Relaxed crystal structures

LaAu2Pb2 (P4/nmm), relaxed in r2SCAN:
{"group": "P4/nmm", "origin": 2, "cell": {"a": 4.816, "c": 11.516}, "sites": [["La", "2c", 0.25, 0.25, 0.2183], ["Au", "2a", 0.75, 0.25, 0], ["Au", "2c", 0.25, 0.25, 0.6368], ["Pb", "2b", 0.75, 0.25, 0.5], ["Pb", "2c", 0.25, 0.25, 0.8706]]}
